Relaxed structures: In0.4375Al0.25Ga0.3125As0.875P0.125/In0.125Al0.125Ga0.75P on GaAs(001)

Each layer is strained to the substrate's lattice, and an alloy is one quasirandom cell.

Bulk In0.4375Al0.25Ga0.3125As0.875P0.125, strained in its (001) plane (4 Al, 14 As, 5 Ga, 7 In and 2 P atoms), relaxed in r2SCAN+rVV10:
32
Lattice="7.9917 0 0 0 7.9917 0 0 0 11.9586" pbc="T T T"
Ga 3.974 4.041 0.822
Al 0.036 4.053 0.808
Ga 4.008 7.941 0.792
In 7.963 7.926 0.77
P 2 4.099 2.146
As 6.006 4.005 2.228
As 5.887 0.002 2.346
As 2.089 7.896 2.254
Ga 2.04 5.919 3.64
Al 5.996 2.04 3.729
In 1.992 2.074 3.684
Al 5.964 5.962 3.68
As 0.015 5.986 4.991
P 7.899 2.002 5.119
As 3.992 5.884 5.114
As 4.079 2.107 5.244
In 7.984 7.981 6.647
Ga 4.002 4.046 6.701
In 7.976 4.004 6.655
In 4.001 7.946 6.696
As 2.086 4.078 8.188
As 5.896 4.102 8.203
As 1.984 7.903 8.304
As 6.007 7.901 8.324
In 2.034 2.028 9.772
In 5.955 2.045 9.781
Ga 2.031 5.956 9.756
Al 5.973 5.958 9.759
As 7.989 5.865 11.133
As 4.011 5.981 11.248
As 0.006 2.111 11.349
As 3.987 2.001 11.455

A superlattice of the two layers (10 Al, 20 As, 25 Ga, 13 In and 28 P atoms), relaxed in r2SCAN:
96
Lattice="7.9917 0 0 0 7.9917 0 0 0 33.9827" pbc="T T T"
Ga 3.989 0.021 0.805
In 7.983 0.016 0.784
Al 0.05 3.987 0.756
Ga 3.952 3.981 0.797
P 1.989 4.034 2.138
As 6.009 3.969 2.181
As 5.888 0.026 2.333
As 2.089 7.941 2.284
Ga 2.037 5.903 3.595
Al 5.966 5.949 3.628
Al 5.998 2.043 3.734
In 1.987 2.077 3.747
As 0.011 5.977 4.96
P 7.882 2.002 5.146
As 3.995 5.878 5.081
As 4.092 2.105 5.264
In 7.977 7.962 6.648
In 7.969 4.016 6.659
Ga 4.003 4.053 6.698
In 4.003 7.929 6.694
As 2.084 4.081 8.186
As 5.892 4.111 8.207
As 1.983 7.899 8.308
As 6.004 7.901 8.337
In 2.031 2.033 9.782
In 5.958 2.057 9.792
Ga 2.03 5.95 9.764
Al 5.972 5.956 9.768
As 7.985 5.849 11.139
As 4.012 5.968 11.254
As 0.006 2.124 11.373
As 3.987 2.015 11.473
Ga 4.009 7.933 12.741
In 7.955 7.914 12.719
Al 0.03 4.064 12.808
Ga 3.973 4.05 12.823
P 1.995 4.124 14.152
As 2.086 7.865 14.185
As 6.004 4.018 14.251
As 5.884 7.974 14.294
In 1.989 2.038 15.595
Al 5.995 2 15.688
Ga 2.044 5.949 15.663
Al 5.964 5.991 15.703
P 7.921 1.902 17.046
As 0.016 6.086 17.037
As 4.049 2.024 17.17
As 3.994 5.966 17.171
Al 0.013 0.053 18.51
In 0.005 3.951 18.518
Ga 3.979 0.014 18.563
Ga 3.985 3.982 18.619
P 6.005 0.093 19.832
P 1.986 0.014 19.908
P 5.918 3.903 19.946
P 2.066 3.988 20.001
Ga 2.01 1.984 21.297
Ga 5.979 1.976 21.29
Ga 2.004 6.011 21.286
In 5.994 6.021 21.296
P 0.001 1.994 22.617
P 3.994 1.983 22.635
P 0.1 5.997 22.697
P 3.9 6.006 22.699
Ga 0.02 0.016 23.976
Ga 3.979 0.012 23.973
Ga 0.018 3.98 23.978
Ga 3.98 3.983 23.976
P 2.011 0.014 25.294
P 2 3.985 25.32
P 5.994 4 25.295
P 5.983 7.989 25.269
Ga 2.011 1.983 26.61
Ga 5.982 1.982 26.601
Ga 2.012 6.014 26.618
Al 5.984 6.012 26.614
P 0.012 1.906 27.881
P 3.983 1.991 27.94
P 0 6.094 27.907
P 3.999 6.001 27.968
Al 0.019 0.022 29.306
Ga 3.986 0.02 29.301
In 0.026 3.984 29.311
Ga 3.978 3.977 29.27
P 5.994 0.103 30.599
P 5.877 3.898 30.64
P 2.01 0.002 30.674
P 2.123 4 30.732
Ga 2.04 1.996 32.029
Ga 5.952 2.005 32.032
Ga 2.053 6.002 32.041
In 5.96 5.996 32.019
P 0.006 2.092 33.3
P 3.989 1.986 33.425
P 0.099 5.902 33.368
P 3.919 6.011 33.504
